Relaxed structures: amorphous La58Ba42 oxide

A learned potential made each cell by melting and quenching, and DFT then relaxed it at 0 K.

A cell of the glass, with its volume free (Ba19La26O58), relaxed in r2SCAN+rVV10:
103
Lattice="12.7568 0 0 0 12.7568 0 0 0 12.7568" pbc="T T T"
O 6.06 5.613 0.143
La 7.044 10.239 0.114
Ba 10.616 9.597 0.302
La 0.446 6.521 0.363
Ba 4.335 0.776 0.584
O 11.643 1.647 0.743
O 1.968 1.832 0.823
La 10.468 3.927 0.97
O 2.488 5.972 0.986
La 7.882 6.761 1.001
La 9.853 0.213 1.244
O 0.23 8.748 1.157
O 5.791 8.833 1.299
O 8.068 11.35 2.026
O 12.039 5.358 2.053
O 1.941 11.434 2.149
O 9.553 8.274 2.214
La 0.697 0.68 2.42
O 8.95 2.097 2.444
O 11.461 11.823 2.406
O 9.154 5.061 2.578
Ba 1.683 4.076 2.762
O 5.075 0.308 2.873
Ba 4.157 7.018 2.857
Ba 4.341 10.573 3.003
O 6.648 6.495 3.225
La 6.672 4.243 3.296
O 4.282 4.547 3.323
La 0.584 9.721 3.347
La 10.704 6.75 3.564
La 8.462 9.742 3.691
Ba 7.408 0.507 3.849
O 11.931 2.107 4.041
O 2.642 8.889 3.99
O 2.012 1.681 4.078
La 9.932 3.355 4.337
O 12.47 7.851 4.754
O 6.362 9.525 4.762
La 11.094 0.035 4.893
La 4.124 1.069 4.894
O 5.777 2.84 4.932
O 12.719 11.209 5.073
O 9.194 7.897 5.197
O 9.195 11.399 5.159
O 1.672 4.719 5.267
O 7.881 4.814 5.399
O 10.963 5.136 5.447
La 6.819 7.232 5.414
O 3.667 11.553 5.568
O 9.336 1.678 5.846
La 3.989 4.469 5.771
O 4.483 6.799 5.768
La 0.821 2.62 5.964
O 6.294 0.24 6.237
La 2.729 8.483 6.264
La 0.132 6.113 6.495
Ba 11.11 9.415 6.549
La 5.567 10.818 6.551
O 2.969 2.195 6.758
O 12.157 0.887 6.859
Ba 1.449 11.946 6.894
Ba 7.202 2.934 7.046
La 9.354 5.999 7.073
La 8.425 12.348 7.297
O 0.948 9.576 7.457
O 7.433 7.187 7.787
O 4.204 9.415 7.819
O 0.046 4.109 7.911
O 5.07 4.252 7.881
O 2.043 6.766 7.905
O 11.225 7.14 7.996
La 10.853 2.433 8.283
O 9.673 10.716 8.26
Ba 4.92 6.831 8.584
O 9.341 4.324 8.693
O 6.588 11.337 8.776
O 8.956 1.105 8.889
Ba 4.145 2.278 9.078
La 0.834 8.637 9.545
Ba 8.148 9.019 9.497
La 1.746 5.05 9.578
O 11.887 1.518 10.049
La 4.599 10.478 9.97
Ba 10.872 11.961 10.082
Ba 10.81 5.748 10.353
O 2.34 3.021 10.593
O 3.781 5.649 10.553
O 5.806 8.812 10.6
Ba 7.292 0.443 10.733
O 0.534 6.668 10.734
Ba 7.105 4.546 10.806
O 2.674 9.409 10.853
O 12.293 10.007 10.919
O 5.75 2.426 11.3
La 0.403 2.317 11.762
O 5.353 11.675 11.908
O 12.222 4.376 12.049
O 9.133 11.858 12.045
O 8.495 8.513 12.131
Ba 4.238 7.578 12.201
O 9.134 5.155 12.288
Ba 3.944 4.084 12.53
Ba 1.343 10.647 12.556

A cell of the glass, with its volume free (Ba19La26O58), relaxed in r2SCAN+rVV10:
103
Lattice="12.7696 0 0 0 12.7696 0 0 0 12.7696" pbc="T T T"
O 7.468 7.119 0.024
O 4.501 6.723 0.345
Ba 3.154 2.513 0.357
Ba 12.367 9.061 0.366
Ba 9.938 12.201 0.578
La 7.205 2.192 0.666
Ba 5.239 11.639 0.798
Ba 10.136 4.83 0.889
O 5.481 3.947 1.012
O 3.049 12.72 1.084
La 8.907 8.77 1.238
O 10.658 7.201 1.438
O 1.903 8.221 1.484
O 1.676 4.339 1.55
La 6.378 6.191 1.867
O 10.766 10.063 2.026
O 8.583 0.857 2.289
O 5.536 1.209 2.295
La 2.886 6.074 2.274
O 7.656 10.524 2.452
O 7.802 4.19 2.785
O 10.972 3.698 2.969
O 7.867 7.552 3.006
La 3.257 0.315 3.249
O 4.871 7.599 3.301
La 0.388 3.943 3.44
O 4.817 11.137 3.524
Ba 11.883 7.711 3.59
O 1.589 1.929 3.684
La 5.809 3.214 3.665
La 6.826 12.594 3.711
O 4.167 4.891 3.893
Ba 2.782 9.451 3.916
La 9.569 2.188 3.999
O 1.226 6.121 4.037
La 6.478 9.235 4.011
Ba 9.878 10.947 4.236
Ba 8.7 5.645 4.677
O 7.441 1.756 4.757
O 1.795 11.812 4.822
O 10.881 0.39 5.119
O 4.564 1.463 5.104
La 0.447 0.906 5.361
La 4.944 6.537 5.447
O 11.01 9.192 5.54
O 7.448 11.008 5.537
O 11.211 6.11 5.703
Ba 3.026 3.412 5.836
O 6.384 4.67 5.776
O 0.322 3.413 5.866
O 1.697 8.562 6.04
O 7.557 7.651 6.122
O 4.947 8.95 6.106
O 9.635 2.878 6.339
La 0.914 6.488 6.401
Ba 3.865 12.25 6.63
Ba 0.159 10.287 6.935
O 3.288 6.127 7.002
Ba 6.796 2.259 7.059
La 10.122 7.742 7.126
O 1.772 0.957 7.201
La 11.226 4.162 7.232
La 6.881 9.629 7.319
La 10.221 0.662 7.473
Ba 7.024 5.783 8.058
O 12.262 7.707 8.081
Ba 3.325 8.716 8.179
O 3.525 3.336 8.32
O 9.584 5.666 8.251
O 11.72 2.009 8.543
O 0.829 4.913 8.569
O 11.092 11.497 8.553
O 5.23 0.367 8.7
O 8.493 1.247 8.782
La 1.349 2.481 8.784
O 8.5 8.726 8.941
O 5.337 10.228 8.972
O 2.115 10.905 8.972
La 3.215 5.47 9.318
O 6.794 3.76 9.66
La 4.835 2.249 9.948
O 5.262 6.7 9.852
La 12.477 6.402 10.055
Ba 0.212 12.409 10.122
La 10.211 9.999 10.218
La 3.797 11.767 10.155
Ba 7.386 12.453 10.332
O 2.557 1.192 10.396
La 9.092 3.036 10.374
O 1.896 7.133 10.524
Ba 9.102 6.531 10.782
O 10.864 4.761 10.961
Ba 6.409 8.843 10.959
O 3.89 4.104 11.092
O 11.076 8.049 11.064
La 5.872 5.113 11.685
O 11.67 11.089 11.674
O 5.739 0.933 11.844
O 8.825 1.303 11.832
O 4.27 10.077 11.764
O 8.543 10.349 11.852
O 8.048 4.113 12.182
La 3.059 8.176 12.263

A cell of the glass, with its volume free (Ba18La26O57), relaxed in r2SCAN+rVV10:
101
Lattice="12.6319 0 0 0 12.6319 0 0 0 12.6319" pbc="T T T"
La 10.21 8.98 0.1
Ba 12.192 5.673 0.195
Ba 0.982 10.476 0.545
O 3.595 10.574 0.465
La 8.272 6.216 0.676
O 6.138 7.294 0.67
O 6.835 4.389 0.787
O 6.595 12.02 0.919
La 5.943 9.753 0.975
Ba 4.371 5.46 1.143
La 8.825 11.883 1.315
O 8.712 1.556 1.557
O 10.803 3.676 1.657
O 8.35 9.57 1.705
O 0.908 0.003 1.849
Ba 6.192 2.009 1.846
Ba 0.311 2.457 1.845
O 10.221 7.029 1.84
O 11.346 10.045 1.918
Ba 3.433 12.077 2.555
O 0.688 5.251 2.809
Ba 0.522 7.873 3.021
O 5.232 10.364 3.116
O 4.415 6.606 3.439
La 10.944 5.045 3.548
La 9.788 8.753 3.586
O 1.982 10.145 3.586
La 11.997 11.827 3.557
O 9.645 12.009 3.562
La 9.352 1.815 3.796
La 6.634 5.599 3.841
O 5.146 3.712 3.904
O 7.098 0.925 4.016
O 11.719 1.549 3.96
O 8.619 4.247 4.103
La 4.073 8.749 4.162
O 7.779 7.669 4.29
Ba 7.23 11.124 4.526
O 11.292 7.12 4.55
Ba 2.741 5.167 4.723
O 11.477 9.937 4.919
O 2.095 7.628 5.267
La 6.126 2.259 5.499
La 1.109 9.845 5.811
O 11.202 4.476 5.902
O 4.56 0.779 6.043
O 5.338 9.201 6
O 6.704 5.535 6.118
O 8.914 1.998 6.216
O 0.127 11.967 6.467
Ba 11.68 1.778 6.59
La 8.888 4.325 6.55
La 7.364 7.963 6.567
O 8.535 9.98 6.692
La 11.644 6.64 6.83
La 10.68 10.638 7.165
O 9.376 6.627 7.412
O 3.328 5.166 7.538
O 12.41 8.793 7.457
Ba 5.035 11.469 7.49
Ba 3.468 7.902 7.571
O 2.609 10.401 7.578
Ba 3.344 2.345 7.745
O 6.552 2.98 7.768
La 5.635 5.066 8.135
O 10.435 0.172 8.514
O 5.904 7.471 8.468
La 1.414 12.132 8.54
O 0.989 1.837 8.559
La 8.318 1.556 8.672
O 9.652 3.721 8.77
O 7.041 12.288 8.962
O 11.873 6.273 9.303
O 3.492 0.033 9.477
O 10.766 9.975 9.477
Ba 8.151 10.15 9.696
Ba 12.02 3.423 9.774
La 9.405 5.934 9.768
La 0.012 8.515 9.825
O 3.999 3.438 9.858
O 2.3 7.799 9.885
O 7.087 5.342 10.067
La 2.586 5.407 10.053
Ba 3.396 10.074 10.643
O 0.73 11.104 10.581
La 11.18 12.161 10.584
La 6.108 7.414 10.85
O 7.622 2.011 11.008
O 5.899 9.798 11.105
Ba 5.791 0.04 11.193
La 5.902 3.607 11.225
Ba 2.434 1.809 11.33
O 4.437 5.834 11.27
O 8.541 7.668 11.359
O 1.291 4.195 11.509
O 11.329 1.679 11.598
O 9.859 5.069 11.874
O 9.572 11.146 11.852
O 12.326 8.23 12.203
La 9.488 2.802 12.461
O 4.51 2.175 12.565

A cell of the glass, with its volume free (Ba19La26O58), relaxed in r2SCAN+rVV10:
103
Lattice="12.649 0 0 0 12.649 0 0 0 12.649" pbc="T T T"
Ba 7.922 2.098 0.035
Ba 0.814 2.217 0
O 2.638 6.567 0.001
La 4.575 3.036 0.231
O 11.922 10.146 0.252
O 5.348 0.878 0.376
Ba 7.097 5.874 0.848
La 10.283 11.893 0.83
O 12.221 7.014 0.869
O 1.778 12.527 0.952
O 12.155 4.135 1.071
La 3.959 8.13 1.327
O 2.724 3.531 1.571
La 1.279 5.471 1.701
O 8.743 9.886 1.713
O 9.495 6.393 1.795
La 1.125 10.521 1.79
O 6.568 3.474 1.916
O 4.526 10.475 1.92
La 10.728 8.477 1.95
Ba 6.687 11.907 2.009
O 8.941 0.871 2.22
O 5.406 6.875 2.654
O 1.965 8.332 2.868
O 11.429 10.881 2.893
Ba 2.044 1.371 3.137
Ba 10.669 4.769 3.483
La 7.794 2.415 3.713
Ba 4.784 4.647 3.747
Ba 7.521 7.951 3.653
O 0.457 5.001 3.902
O 1.691 11.445 4.089
O 11.512 8.056 4.154
Ba 3.698 9.819 4.449
Ba 9.391 11.944 4.387
O 6.9 0.438 4.515
O 3.74 2.411 4.675
La 1.072 7.024 4.814
La 12.358 10.271 4.903
O 8.834 6.088 4.967
O 9.612 2.199 5.215
O 0.857 1.648 5.341
O 2.989 5.729 5.295
O 8.683 9.593 5.359
O 6.645 3.433 5.541
La 5.107 1.159 5.976
La 2.144 3.617 6.04
O 1.652 9.085 5.964
O 6.208 7.593 6.099
La 10.188 7.705 6.102
O 11.472 12.143 6.092
O 4.185 11.627 6.227
La 1.793 12.295 6.409
La 11.576 1.839 6.53
La 7.348 5.614 6.656
O 12.316 6.729 6.885
Ba 6.912 9.863 6.948
O 11.382 9.484 6.987
La 8.214 2.185 7.297
Ba 3.945 6.756 7.34
O 2.96 1.379 7.442
O 0.385 3.468 7.527
O 9.225 6.395 8.039
O 10.228 3.219 8.092
O 3.22 4.323 8.128
La 0.787 8.849 8.116
O 6.041 1.278 8.204
La 10.661 11.354 8.202
O 7.343 3.9 8.38
La 11.578 5.079 8.42
O 1.659 11.02 8.373
O 9.301 0.612 8.674
O 12.329 0.649 8.927
O 8.554 10.242 8.883
Ba 3.988 11.87 8.901
O 5.749 6.001 9.07
La 1.687 2.169 9.243
La 5.094 3.513 9.202
O 2.381 7.631 9.3
Ba 10.027 8.242 9.71
O 11.953 10.005 9.754
Ba 7.315 12.216 9.984
La 7.851 5.282 10.142
La 10.692 2.015 10.153
O 12.609 3.381 10.418
Ba 1.981 5.363 10.444
O 11.862 6.391 10.366
Ba 4.607 8.156 10.463
O 2.412 0.259 10.66
O 5.304 10.665 10.787
La 0.458 11.703 10.808
O 3.305 3.143 10.891
O 9.394 3.79 11.32
O 6.247 3.906 11.368
O 8.82 6.973 11.503
Ba 0.68 8.256 11.656
O 11.53 0.535 11.876
Ba 7.65 9.398 12.099
O 8.353 12.114 12.248
La 10.78 5.497 12.368
O 2.465 9.849 12.49
La 3.826 11.735 12.489
O 5.796 7.857 12.552

A cell of the glass, with its volume free (Ba19La26O58), relaxed in r2SCAN+rVV10:
103
Lattice="12.7523 0 0 0 12.7523 0 0 0 12.7523" pbc="T T T"
O 6.642 2.61 0.028
La 4.549 1.941 0.113
O 9.398 10.678 0.238
Ba 7.736 4.909 0.268
O 5.699 6.57 0.273
La 1.282 8.192 0.325
O 11.979 0.176 0.563
O 3.23 3.712 0.889
Ba 10.261 7.963 0.968
O 9.699 3.097 1.056
O 3.007 6.812 1.106
O 12.725 9.903 1.336
O 3.008 0.458 1.409
O 12.671 6.692 1.596
O 6.096 12.574 1.581
La 4.721 8.229 1.681
O 2.97 9.84 1.663
La 10.946 11.291 2.04
O 12.745 3.47 2.139
O 9.33 5.892 2.099
Ba 7.671 1.746 2.527
Ba 7.516 10.571 2.475
Ba 1.929 5.093 2.649
Ba 0.644 1.054 2.788
La 10.598 4.231 2.957
La 4.435 0.065 3.191
O 9.893 9.331 3.22
O 6.266 8.453 3.409
O 9.337 12.478 3.429
Ba 12.3 8.053 3.64
La 1.947 10.489 3.682
O 12.361 11.155 3.949
O 5.605 1.687 4.213
Ba 8.257 7.157 4.22
O 9.257 2.927 4.392
O 4.354 10.729 4.367
O 2.318 0.024 4.596
O 2.362 8.389 4.589
O 11.214 5.989 4.747
O 12.245 1.645 4.96
La 10.117 0.947 5.344
O 2.131 4.935 5.448
La 4.848 8.523 5.394
La 10.484 10.422 5.38
Ba 4.261 3.342 5.617
Ba 12.598 4.03 5.78
O 6.461 6.887 6.098
O 9.202 8.621 6.155
O 12.206 8.856 6.246
Ba 8.039 3.726 6.501
La 1.666 7.102 6.476
Ba 4.32 12.129 6.472
La 0.965 0.672 6.558
O 8.865 11.616 6.689
La 10.772 7.01 6.866
O 11.668 12.055 6.984
O 3.052 1.779 7.19
O 3.764 7.247 7.233
O 5.38 9.94 7.219
O 9.702 1.971 7.5
La 7.657 9.628 7.642
O 5.637 3.899 7.706
O 9.667 5.062 7.765
O 0.049 5.726 7.814
O 2.007 11.52 7.782
O 0.321 2.576 8.033
La 0.054 10.278 8.114
La 5.666 6.189 8.182
O 1.299 8.351 8.525
Ba 2.399 3.947 8.572
La 9.764 12.568 8.675
La 11.168 3.406 8.981
O 10.632 8.084 9.018
O 7.24 7.819 9.07
Ba 3.531 9.101 9.212
Ba 3.123 0.554 9.552
O 8.344 10.804 9.596
La 8.994 6.245 9.742
La 12.72 6.985 9.918
Ba 6.525 2.702 9.991
O 11.444 11.251 9.95
O 4.517 6.912 10.258
O 7.169 5.03 10.371
O 11.014 5.32 10.417
O 8.826 1.08 10.508
O 3.583 2.989 10.779
La 9.943 9.539 10.789
O 4.902 0.077 11.239
O 11.741 2.591 11.156
La 6.377 7.921 11.328
O 1.375 5.871 11.468
O 2.169 9.851 11.492
O 1.785 12.69 11.503
O 12.038 8.606 11.575
O 8.707 7.557 11.737
Ba 7.219 11.998 11.774
La 0.146 11.181 11.851
La 3.654 5.428 12.027
La 10.224 1.467 12.322
Ba 1.252 2.179 12.368
Ba 11.921 4.879 12.707
O 5.56 9.7 12.685
La 3.604 11.286 12.663

A cell of the glass, with its volume free (Ba19La26O58), relaxed in r2SCAN+rVV10:
103
Lattice="12.7843 0 0 0 12.7843 0 0 0 12.7843" pbc="T T T"
La 9.997 6.534 0.042
O 4.746 2.847 0.085
La 6.153 1.04 0.319
O 1.611 3.06 0.406
Ba 7.668 9.255 0.473
O 7.878 6.559 0.832
O 10.462 8.68 0.927
O 2.535 8.531 1.011
La 0.066 8.497 1.14
Ba 4.187 10.712 1.08
La 10.786 11.43 1.102
O 12.119 6.189 1.284
O 4.252 6.152 1.364
O 7.795 2.174 1.54
Ba 0.89 0.949 1.645
La 3.401 3.881 1.75
O 11.003 0.793 1.918
La 10.06 2.916 1.954
O 5.587 0.443 2.629
O 6.085 9.784 2.692
O 12.271 10.384 2.676
O 9.298 10.861 2.727
Ba 6.592 6.19 2.986
La 3.067 7.389 3.118
O 12.11 3.17 3.208
O 5.218 4.029 3.288
O 2.651 2.31 3.436
La 12.671 5.424 3.36
O 0.637 7.812 3.407
O 3.338 10.94 3.402
La 7.321 11.681 3.351
O 8.622 4.119 3.61
La 6.907 2.524 3.732
O 2.244 5.306 3.701
Ba 10.497 9.018 3.844
La 3.718 0.357 4.147
O 1.163 0.022 4.344
La 1.207 10.406 4.257
Ba 10.544 0.14 4.656
O 5.137 7.311 4.679
O 8.094 0.808 4.793
La 0.669 2.19 4.834
La 4.909 9.672 4.896
O 2.763 8.842 5.186
La 3.955 4.067 5.327
O 6.75 10.993 5.415
O 11.842 5.392 5.62
O 4.73 1.863 5.748
O 10.187 10.648 5.775
Ba 8.906 4.868 6.06
Ba 1.12 7.105 6.115
O 6.264 4.545 6.3
O 0.39 9.694 6.418
O 3.79 12.03 6.403
O 12.101 1.527 6.648
O 1.975 3.11 6.595
Ba 6.547 0.186 6.81
O 3.28 5.786 6.987
La 5.432 6.76 7.029
Ba 8.005 9.608 7.264
La 12.388 4.015 7.512
O 5.192 9.044 7.499
La 3.067 1.222 7.557
Ba 2.719 10.149 7.646
La 11.566 10.675 7.578
O 7.812 6.978 7.833
O 10.241 4.116 8.187
O 0.462 6.075 8.428
O 10.268 9.202 8.58
O 7.205 11.475 8.832
Ba 6.408 3.584 8.892
O 4.042 2.692 8.982
La 2.807 4.785 8.982
Ba 10.222 6.639 8.96
Ba 12.534 0.902 9.064
O 2.243 12.551 9.299
O 5.092 5.717 9.41
O 0.08 10.074 9.539
O 0.736 3.186 9.622
O 10.295 0.397 9.866
La 0.91 7.783 9.906
Ba 5.198 10.43 10.068
La 7.043 7.011 10.159
Ba 9.693 2.981 10.476
O 8.019 5.014 10.524
O 2.795 9.191 10.619
La 8.26 12.437 10.603
O 2.198 6.086 10.959
O 9.027 7.904 11.029
La 10.737 9.547 10.954
O 7.406 1.823 11.062
O 11.93 7.393 11.229
La 1.55 11.092 11.151
Ba 2.92 1.886 11.299
O 5.733 8.437 11.555
Ba 0.161 4.632 11.947
O 9.312 11.002 12.09
O 6.207 11.727 12.138
La 3.765 7.345 12.158
O 12.501 10.488 12.427
O 10.266 4.052 12.731
Ba 7.018 4.276 12.737
O 2.518 12.523 12.707
